Relaxed structures from a DFT study of Mg on Ga's site at the threading screw (c-type) dislocation in GaN (P63mc)

They can include metastable forms and reference structures, such as a clean host or a free molecule. Learned potentials proposed many of the starting structures, and made any amorphous part.

The defect in the dipole's cell (Ga335MgN336, charge -1), relaxed in r2SCAN:
672
Lattice="17.5781 -19.2567 2.5678 20.6375 19.2567 -2.5087 0 0 10.3674" pbc="T T T"
N 15.384 13.295 -1.39
N 16.968 10.532 -1.336
N 23.312 10.566 -1.304
N 24.895 13.33 -1.292
N 20.139 10.554 -1.242
N 18.546 13.314 -1.188
N 21.721 13.326 -1.16
N 23.291 16.094 -0.989
Ga 13.75 8.7 -0.914
Ga 26.521 8.728 -0.893
N 20.114 16.085 -0.946
Ga 15.347 11.451 -0.797
Ga 15.344 5.95 -0.655
Ga 24.92 5.99 -0.683
Ga 16.942 8.702 -0.68
Ga 23.329 8.729 -0.669
Ga 24.925 11.476 -0.733
Ga 20.135 8.719 -0.597
Ga 18.535 11.462 -0.617
Ga 21.73 11.472 -0.597
Ga 16.931 14.212 -0.573
Ga 18.542 5.964 -0.506
Ga 21.733 5.979 -0.512
Ga 20.124 14.215 -0.459
Ga 23.32 14.222 -0.509
Ga 16.954 3.214 -0.322
Ga 20.144 3.226 -0.274
Ga 23.326 3.244 -0.344
N 4.25 3.24 -0.248
Ga 18.509 16.958 -0.24
Ga 21.7 16.965 -0.223
Ga 12.198 0.462 0.024
Ga 15.385 0.468 -0.004
Ga 18.568 0.471 0.01
Ga 21.737 0.484 0.02
Ga 24.877 0.516 0.002
N 32.828 3.24 -0.005
N 7.495 3.229 0.062
N 9.264 0.388 0.237
Ga 2.632 2.288 0.233
Ga 17.01 -2.283 0.328
Ga 23.388 -2.261 0.39
Ga 5.827 2.286 0.356
Ga 34.458 2.269 0.377
N 28.241 -3.183 0.496
Ga 13.826 -2.283 0.485
N 9.052 5.949 0.506
N 31.23 5.971 0.465
Ga 26.564 -2.232 0.622
Ga 31.267 2.227 0.601
N 29.585 3.208 0.624
N 10.62 8.702 0.7
N 29.655 8.733 0.729
Ga 24.98 -5.016 0.792
N 8.948 -3.145 0.777
N 10.738 3.213 0.812
Ga 32.872 5.022 0.841
N 7.43 -5.924 0.918
Ga 12.244 -5.023 0.909
Ga 10.634 -2.244 0.94
Ga 9.05 2.385 0.876
Ga 7.393 5.032 0.876
N 28.064 5.966 0.917
N 12.221 5.943 0.976
N 13.793 8.696 1.042
Ga 10.65 -7.77 1.139
Ga 26.566 -7.785 1.087
N 31.376 -3.174 1.139
N 26.485 8.733 1.063
Ga 28.147 -5.003 1.191
Ga 8.986 7.779 1.154
N 15.393 11.437 1.156
N 24.899 11.497 1.222
N 5.813 -3.163 1.316
N 26.494 3.174 1.325
Ga 29.713 5.01 1.295
N 15.371 5.92 1.302
N 24.901 5.958 1.272
N 16.965 8.686 1.273
N 23.313 8.723 1.286
N 18.553 11.466 1.337
Ga 29.739 -7.788 1.448
Ga 9.063 -4.985 1.363
N 13.8 3.137 1.442
Ga 10.582 5.024 1.395
N 18.552 5.933 1.449
N 21.729 5.949 1.443
N 20.138 8.708 1.357
N 21.725 11.482 1.357
N 16.977 14.228 1.382
N 23.309 14.253 1.446
Ga 7.477 -7.771 1.495
N 34.517 -3.17 1.516
Ga 12.163 7.787 1.54
Ga 28.115 7.797 1.537
N 20.138 14.238 1.495
Ga 29.725 -2.216 1.555
N 16.972 3.166 1.635
N 23.331 3.185 1.614
Ga 13.756 10.538 1.649
Ga 31.326 -5.038 1.681
N 7.163 -0.371 1.666
N 20.153 3.18 1.683
Ga 26.523 10.564 1.713
N 18.548 16.996 1.714
N 21.713 17.002 1.731
Ga 5.875 -5.031 1.784
N 4.164 -0.39 1.808
N 28.236 0.339 1.754
Ga 28.13 2.275 1.804
Ga 26.532 5.05 1.802
Ga 15.347 7.783 1.842
Ga 24.931 7.808 1.843
Ga 15.37 13.256 1.841
Ga 7.396 -2.253 1.89
N 1.023 -0.409 1.856
N 32.879 -0.375 1.872
N 36.067 -0.411 1.924
Ga 13.752 5.028 1.872
Ga 16.951 10.527 1.894
Ga 23.333 10.56 1.925
Ga 24.928 13.318 1.936
N 12.251 0.29 1.98
N 15.413 0.395 1.953
N 18.588 0.419 1.966
N 21.774 0.426 1.978
N 24.976 0.413 1.968
Ga 18.545 7.791 1.999
Ga 21.739 7.805 2.001
Ga 20.139 10.548 1.989
Ga 18.539 13.291 2.042
Ga 32.895 -2.29 2.143
N 29.529 -0.294 2.071
Ga 12.23 2.22 2.058
Ga 16.951 5.042 2.101
Ga 23.34 5.059 2.081
Ga 21.731 13.303 2.069
Ga 4.247 -2.28 2.189
N 2.619 2.351 2.189
Ga 20.147 5.051 2.165
Ga 23.319 16.058 2.238
N 15.404 -16.023 2.303
N 18.613 -16.021 2.251
N 17.017 -2.336 2.283
N 20.209 -2.325 2.268
Ga 8.805 0.343 2.312
Ga 15.382 2.288 2.321
Ga 24.946 2.312 2.28
N 34.446 2.343 2.338
N 5.804 2.379 2.305
Ga 20.124 16.044 2.282
N 13.837 -2.36 2.437
N 23.413 -2.321 2.351
Ga 18.566 2.301 2.401
Ga 21.756 2.309 2.399
N 17.004 -13.286 2.502
N 20.213 -13.284 2.512
N 18.614 -5.069 2.489
N 21.812 -5.062 2.54
N 13.795 -13.282 2.649
N 18.609 -10.547 2.608
N 17.012 -7.811 2.632
N 20.213 -7.806 2.621
N 15.419 -5.079 2.587
N 26.646 -2.345 2.606
Ga 2.598 0.462 2.591
Ga 5.716 0.473 2.587
N 31.231 2.427 2.607
N 23.425 -13.29 2.695
N 15.405 -10.548 2.683
N 21.815 -10.546 2.688
N 25.009 -5.052 2.748
Ga 17.008 -0.452 2.704
Ga 20.187 -0.443 2.708
Ga 23.379 -0.429 2.739
Ga 34.473 0.441 2.69
Ga 31.346 0.545 2.668
Ga 37.651 0.453 2.668
Ga 17.015 -16.973 2.801
N 13.813 -7.814 2.795
N 23.413 -7.802 2.761
Ga 13.847 -0.459 2.756
Ga 26.592 -0.428 2.763
N 8.963 2.269 2.832
N 7.422 5.059 2.83
N 32.849 5.082 2.798
N 25.016 -10.553 2.921
N 12.2 -10.535 2.906
N 12.232 -5.09 2.861
N 10.68 -2.421 2.9
N 26.602 -7.802 3.043
Ga 18.619 -3.199 2.983
Ga 21.808 -3.187 3.021
Ga 4.2 3.212 2.978
Ga 15.416 -14.226 3.122
Ga 18.606 -14.221 3.06
Ga 21.792 -14.22 3.149
N 10.609 -7.77 3.096
Ga 15.445 -3.209 3.07
Ga 10.717 -0.535 3.109
N 9.031 7.766 3.112
Ga 17.016 -11.471 3.237
Ga 20.201 -11.465 3.242
Ga 17.029 -5.96 3.207
Ga 20.211 -5.95 3.187
N 28.203 -5.069 3.151
Ga 25.008 -3.165 3.198
Ga 32.865 3.195 3.21
Ga 15.431 -8.719 3.342
Ga 18.615 -8.711 3.259
Ga 21.798 -8.706 3.327
Ga 23.394 -5.941 3.318
N 9.01 -4.991 3.324
Ga 7.376 3.179 3.274
N 29.633 5.04 3.256
Ga 13.828 -11.469 3.384
Ga 23.384 -11.468 3.406
N 29.786 -7.801 3.406
Ga 13.854 -5.974 3.385
Ga 12.303 -3.24 3.366
N 10.627 4.971 3.357
Ga 24.975 -8.711 3.544
N 7.433 -7.753 3.453
N 29.935 -2.492 3.489
N 12.205 7.752 3.499
N 28.068 7.798 3.494
Ga 12.238 -8.706 3.568
Ga 26.559 -5.951 3.613
N 31.42 -5.095 3.629
N 13.792 10.527 3.605
Ga 10.649 -11.47 3.674
Ga 10.655 -5.935 3.726
N 5.844 -4.98 3.743
Ga 28.192 -3.236 3.722
Ga 8.979 5.926 3.731
Ga 31.287 5.943 3.689
N 26.488 10.566 3.668
N 7.429 -2.172 3.849
N 27.951 2.26 3.768
Ga 29.625 3.208 3.85
N 13.796 4.986 3.83
N 26.459 5.047 3.757
N 15.378 7.763 3.798
N 24.895 7.806 3.798
N 16.969 10.532 3.847
N 15.385 13.296 3.792
Ga 9.063 -8.697 3.898
Ga 28.151 -8.712 3.874
Ga 10.573 8.701 3.927
N 20.139 10.554 3.942
N 23.313 10.564 3.88
N 24.896 13.33 3.892
Ga 29.749 -5.966 4.039
Ga 9.079 -3.166 3.982
N 12.242 2.177 4.003
Ga 10.566 3.138 4.005
N 23.304 5.04 4.035
N 18.554 7.779 3.952
N 21.725 7.796 3.954
Ga 29.702 8.717 3.956
N 18.546 13.315 3.997
N 21.721 13.326 4.024
Ga 7.477 -5.931 4.145
N 32.992 -2.26 4.092
N 4.254 -2.233 4.145
N 16.967 5.012 4.055
N 20.14 5.028 4.118
Ga 28.108 5.968 4.147
Ga 29.739 -0.708 4.155
N 24.87 2.281 4.23
Ga 12.155 5.933 4.203
N 20.115 16.086 4.238
N 23.292 16.094 4.195
N 15.383 2.247 4.275
Ga 13.75 8.7 4.27
Ga 26.522 8.726 4.291
Ga 31.401 -3.308 4.395
N 18.559 2.266 4.355
N 21.727 2.276 4.353
Ga 15.348 11.454 4.386
Ga 5.894 -3.177 4.541
N 2.644 0.501 4.544
N 5.848 0.534 4.519
Ga 15.345 5.95 4.529
Ga 24.924 5.986 4.501
Ga 16.943 8.703 4.503
Ga 23.33 8.727 4.515
Ga 24.925 11.476 4.45
N 31.318 0.426 4.622
N 34.495 0.485 4.644
N 37.672 0.493 4.622
Ga 26.508 3.253 4.551
Ga 20.136 8.718 4.587
Ga 18.535 11.462 4.567
Ga 21.73 11.471 4.587
Ga 16.929 14.215 4.611
Ga 34.517 -3.223 4.746
N 13.777 -0.508 4.713
N 16.978 -0.49 4.659
N 20.16 -0.481 4.663
N 23.316 -0.478 4.693
N 26.401 -0.485 4.724
Ga 13.744 3.2 4.665
Ga 18.543 5.963 4.678
Ga 21.735 5.978 4.672
Ga 20.124 14.215 4.725
Ga 23.32 14.222 4.675
N 17.006 -16.916 4.758
Ga 23.329 3.242 4.841
N 18.601 -3.225 4.938
Ga 7.505 -0.404 4.904
Ga 28.013 0.511 4.922
N 4.248 3.239 4.935
Ga 16.955 3.213 4.861
Ga 20.146 3.225 4.91
Ga 18.511 16.961 4.945
N 18.604 -14.174 5.014
N 15.394 -3.231 5.027
N 21.807 -3.222 4.978
Ga 4.255 -0.45 5.041
Ga 21.7 16.966 4.961
N 15.405 -14.179 5.077
N 21.801 -14.167 5.103
N 20.213 -5.963 5.141
Ga 1.053 -0.46 5.084
Ga 32.884 -0.495 5.085
Ga 36.08 -0.472 5.149
N 10.465 -0.405 5.09
N 17.007 -11.441 5.191
N 20.209 -11.438 5.195
N 18.611 -8.702 5.212
N 17.007 -5.966 5.161
N 25.018 -3.218 5.159
Ga 12.198 0.462 5.208
Ga 15.386 0.468 5.18
Ga 18.571 0.471 5.194
Ga 21.743 0.483 5.205
Ga 24.888 0.513 5.187
N 7.494 3.228 5.246
N 32.809 3.213 5.173
N 13.805 -11.44 5.339
N 15.406 -8.703 5.296
N 21.815 -8.705 5.281
N 13.797 -5.961 5.341
N 23.42 -5.964 5.274
N 12.168 -3.205 5.33
N 23.41 -11.45 5.361
N 9.263 0.387 5.421
Ga 2.63 2.288 5.417
Ga 15.411 -16.061 5.528
Ga 18.599 -16.051 5.479
N 12.2 -8.699 5.525
N 25.015 -8.72 5.5
Ga 17.01 -2.283 5.512
Ga 20.199 -2.277 5.495
Ga 5.826 2.286 5.539
N 10.608 -11.459 5.631
N 26.619 -5.961 5.571
Ga 23.388 -2.262 5.576
Ga 34.452 2.263 5.563
N 31.228 5.967 5.647
Ga 17.009 -13.303 5.73
Ga 20.193 -13.296 5.741
N 10.591 -5.933 5.686
Ga 18.613 -5.033 5.719
N 28.246 -3.176 5.673
Ga 13.826 -2.283 5.668
N 9.051 5.947 5.69
Ga 18.607 -10.544 5.838
N 28.199 -8.729 5.831
Ga 15.427 -5.037 5.817
Ga 21.801 -5.026 5.769
Ga 26.568 -2.233 5.816
Ga 31.246 2.234 5.809
N 29.578 3.21 5.795
Ga 13.829 -13.303 5.876
Ga 23.376 -13.302 5.921
Ga 15.423 -10.547 5.913
Ga 21.793 -10.542 5.916
N 9.02 -8.697 5.854
Ga 17.019 -7.79 5.862
Ga 20.205 -7.786 5.85
N 10.618 8.699 5.884
N 29.655 8.732 5.913
Ga 13.833 -7.791 6.025
Ga 23.391 -7.784 5.99
N 29.794 -5.953 5.995
Ga 24.983 -5.014 5.975
N 8.948 -3.145 5.961
N 10.738 3.212 5.996
Ga 32.865 5.012 6.024
Ga 24.978 -10.554 6.149
Ga 12.237 -10.546 6.133
N 7.43 -5.924 6.102
Ga 12.244 -5.023 6.093
Ga 10.634 -2.244 6.123
Ga 9.049 2.385 6.059
Ga 7.392 5.031 6.06
N 28.063 5.964 6.102
N 12.221 5.942 6.16
N 13.793 8.693 6.226
N 26.485 8.732 6.246
Ga 10.65 -7.771 6.323
Ga 26.568 -7.782 6.27
N 31.407 -3.173 6.316
Ga 8.984 7.777 6.338
N 15.398 11.426 6.339
Ga 28.151 -4.996 6.383
N 24.9 11.497 6.406
Ga 9.063 -4.985 6.546
N 5.813 -3.164 6.5
N 26.486 3.177 6.501
Ga 29.711 5.009 6.483
N 15.372 5.919 6.486
N 24.901 5.958 6.455
N 16.967 8.682 6.457
N 20.138 8.708 6.541
N 23.313 8.723 6.469
N 18.554 11.465 6.521
N 21.726 11.482 6.54
Ga 29.741 -7.785 6.634
N 13.8 3.136 6.626
Ga 10.582 5.023 6.578
N 18.552 5.931 6.633
N 21.729 5.949 6.627
N 16.977 14.228 6.566
N 23.309 14.253 6.63
Ga 7.478 -7.772 6.679
N 34.519 -3.164 6.705
Ga 29.751 -2.205 6.734
Ga 12.163 7.786 6.724
Ga 28.114 7.797 6.721
N 20.139 14.238 6.678
N 7.162 -0.371 6.849
N 16.972 3.165 6.819
N 23.333 3.183 6.798
Ga 13.756 10.536 6.832
Ga 31.331 -5.027 6.871
N 28.287 0.348 6.903
N 20.154 3.179 6.866
Ga 26.523 10.563 6.896
N 18.546 16.995 6.898
N 21.713 17.002 6.915
Ga 5.875 -5.032 6.968
N 1.021 -0.408 7.039
N 4.163 -0.39 6.992
Ga 28.126 2.29 7.006
Ga 26.529 5.049 6.989
Ga 15.347 7.782 7.026
Ga 24.931 7.809 7.027
Ga 15.378 13.242 7.026
Ga 7.396 -2.253 7.074
N 32.858 -0.356 7.06
N 36.063 -0.407 7.107
N 15.414 0.395 7.136
N 18.59 0.418 7.15
Ga 13.751 5.027 7.056
Ga 16.954 10.521 7.078
Ga 23.333 10.56 7.109
Ga 24.928 13.317 7.12
N 29.587 -0.28 7.192
N 12.251 0.29 7.163
N 21.78 0.425 7.162
N 24.996 0.409 7.152
Ga 12.23 2.219 7.242
Ga 18.547 7.789 7.183
Ga 21.739 7.805 7.184
Ga 20.14 10.548 7.172
Ga 18.54 13.291 7.225
Ga 32.894 -2.278 7.334
Ga 16.951 5.041 7.284
Ga 20.148 5.05 7.348
Ga 23.341 5.058 7.265
Ga 21.732 13.303 7.253
N 18.61 -16.022 7.435
Ga 4.247 -2.28 7.373
N 2.619 2.352 7.373
Ga 23.32 16.057 7.421
N 15.397 -16.028 7.486
N 17.017 -2.336 7.466
N 20.209 -2.325 7.451
N 23.412 -2.322 7.535
Ga 8.805 0.343 7.495
Ga 15.382 2.288 7.505
Ga 24.949 2.309 7.464
N 5.804 2.379 7.489
N 34.442 2.35 7.523
Ga 20.122 16.043 7.465
N 13.837 -2.361 7.62
Ga 18.567 2.3 7.585
Ga 21.757 2.308 7.583
N 17.001 -13.289 7.685
N 20.211 -13.285 7.696
N 18.613 -5.07 7.673
N 21.81 -5.062 7.723
N 13.789 -13.291 7.832
N 18.608 -10.548 7.791
N 17.01 -7.812 7.816
N 20.212 -7.806 7.804
N 15.419 -5.079 7.77
N 26.644 -2.346 7.789
Ga 2.598 0.462 7.774
Ga 5.715 0.473 7.77
N 31.223 2.464 7.795
N 23.424 -13.292 7.878
N 15.403 -10.552 7.867
N 21.814 -10.547 7.871
N 23.411 -7.803 7.944
N 25.005 -5.054 7.93
Ga 13.847 -0.459 7.94
Ga 17.009 -0.452 7.888
Ga 20.19 -0.444 7.892
Ga 23.39 -0.43 7.923
Ga 34.466 0.447 7.872
Ga 37.649 0.454 7.851
Ga 31.32 0.583 7.888
Ga 17.011 -16.974 7.985
N 13.812 -7.815 7.979
N 12.232 -5.09 8.045
Ga 26.63 -0.428 7.969
N 8.963 2.269 8.015
N 7.421 5.059 8.014
N 32.85 5.091 7.978
N 25.013 -10.557 8.104
N 12.199 -10.537 8.089
N 10.68 -2.421 8.084
Ga 18.604 -14.222 8.244
N 26.595 -7.813 8.225
Ga 18.619 -3.199 8.166
Ga 21.808 -3.186 8.205
Ga 4.2 3.212 8.162
Ga 15.413 -14.229 8.306
Ga 21.791 -14.221 8.333
N 10.609 -7.77 8.28
N 28.181 -5.093 8.337
Ga 15.445 -3.209 8.254
Ga 10.717 -0.535 8.293
N 9.03 7.764 8.296
Ga 17.014 -11.472 8.42
Ga 20.2 -11.466 8.426
Ga 18.614 -8.712 8.442
Ga 17.029 -5.96 8.39
Ga 20.21 -5.95 8.371
Ga 25.007 -3.165 8.383
Ga 32.866 3.207 8.404
N 29.634 5.05 8.443
Ga 15.43 -8.721 8.526
Ga 21.796 -8.707 8.511
Ga 23.39 -5.941 8.501
N 9.01 -4.991 8.507
Ga 12.303 -3.24 8.55
Ga 7.376 3.179 8.458
N 10.627 4.97 8.54
Ga 13.825 -11.473 8.567
Ga 23.382 -11.47 8.59
N 7.433 -7.754 8.636
N 29.784 -7.808 8.59
Ga 13.854 -5.974 8.568
N 29.917 -2.619 8.604
Ga 24.971 -8.717 8.727
N 12.204 7.751 8.682
N 28.067 7.802 8.678
Ga 12.238 -8.707 8.752
Ga 26.547 -5.963 8.798
N 31.433 -5.128 8.816
N 13.791 10.526 8.789
Ga 10.649 -11.472 8.858
Ga 10.655 -5.935 8.91
N 5.845 -4.98 8.926
Ga 28.192 -3.249 8.893
N 27.941 2.295 8.934
N 26.452 5.057 8.943
Ga 8.979 5.925 8.914
Ga 31.288 5.947 8.874
N 26.487 10.567 8.852
N 7.429 -2.172 9.033
Ga 29.61 3.217 9.046
N 13.796 4.985 9.013
N 15.377 7.763 8.982
N 24.892 7.81 8.981
Ga 9.063 -8.698 9.082
Ga 28.148 -8.716 9.057
N 18.554 7.779 9.136
N 21.724 7.797 9.137
Ga 10.572 8.7 9.111
Ga 29.702 8.719 9.14
Ga 29.744 -5.969 9.213
Ga 9.079 -3.166 9.165
N 12.242 2.177 9.187
Ga 10.566 3.138 9.188
N 16.966 5.012 9.239
N 23.302 5.043 9.218
Ga 7.477 -5.932 9.329
N 32.97 -2.257 9.285
N 4.254 -2.233 9.329
N 20.138 5.028 9.301
Ga 28.105 5.971 9.329
Mg 29.912 -0.814 9.366
N 24.866 2.284 9.416
Ga 12.154 5.932 9.387
N 15.383 2.247 9.459
N 18.557 2.266 9.539
N 21.724 2.277 9.536
Ga 31.378 -3.338 9.563
Ga 5.895 -3.177 9.725
N 2.647 0.502 9.727
N 5.85 0.535 9.703
Ga 26.507 3.255 9.734
N 16.976 -0.49 9.843
N 20.155 -0.482 9.846
N 34.522 0.492 9.824
N 37.681 0.494 9.805
Ga 13.743 3.2 9.848
N 17.005 -16.915 9.942
Ga 34.509 -3.22 9.926
N 13.777 -0.508 9.896
N 23.305 -0.478 9.874
N 26.375 -0.494 9.923
N 31.377 0.518 9.85
N 18.601 -3.226 10.122
Ga 7.506 -0.404 10.088
Ga 28.061 0.426 10.088
N 18.604 -14.174 10.198
N 15.394 -3.231 10.21
N 21.806 -3.222 10.162
Ga 4.257 -0.45 10.225
N 15.406 -14.177 10.261
N 21.801 -14.168 10.287
N 17.007 -5.965 10.344
N 20.213 -5.963 10.325
N 25.014 -3.224 10.343
Ga 1.057 -0.461 10.267
Ga 32.904 -0.466 10.269
Ga 36.092 -0.472 10.333
N 10.465 -0.405 10.274
N 17.007 -11.441 10.374
N 20.208 -11.438 10.379
N 18.61 -8.702 10.396
N 23.409 -11.451 10.544
N 13.806 -11.437 10.522
N 15.406 -8.702 10.48
N 21.814 -8.705 10.465
N 13.797 -5.961 10.525
N 23.418 -5.966 10.458
N 12.168 -3.205 10.513
Ga 15.411 -16.059 10.713
Ga 18.598 -16.05 10.663
N 12.2 -8.698 10.708
N 25.013 -8.722 10.684
Ga 20.198 -2.277 10.679
N 10.609 -11.455 10.815
N 26.613 -5.967 10.758
Ga 17.01 -13.302 10.914
Ga 20.192 -13.296 10.925
N 10.591 -5.933 10.869
Ga 18.613 -5.033 10.902
Ga 18.607 -10.544 11.021
N 9.02 -8.696 11.038
N 28.197 -8.731 11.015
Ga 17.019 -7.79 11.046
Ga 20.205 -7.786 11.034
Ga 15.427 -5.037 11
Ga 21.8 -5.027 10.952
Ga 13.83 -13.299 11.059
Ga 23.375 -13.303 11.105
Ga 15.424 -10.546 11.096
Ga 21.792 -10.543 11.1
Ga 13.833 -7.79 11.209
Ga 23.39 -7.785 11.173
N 29.79 -5.959 11.174
Ga 24.978 -10.555 11.333
Ga 12.238 -10.544 11.316
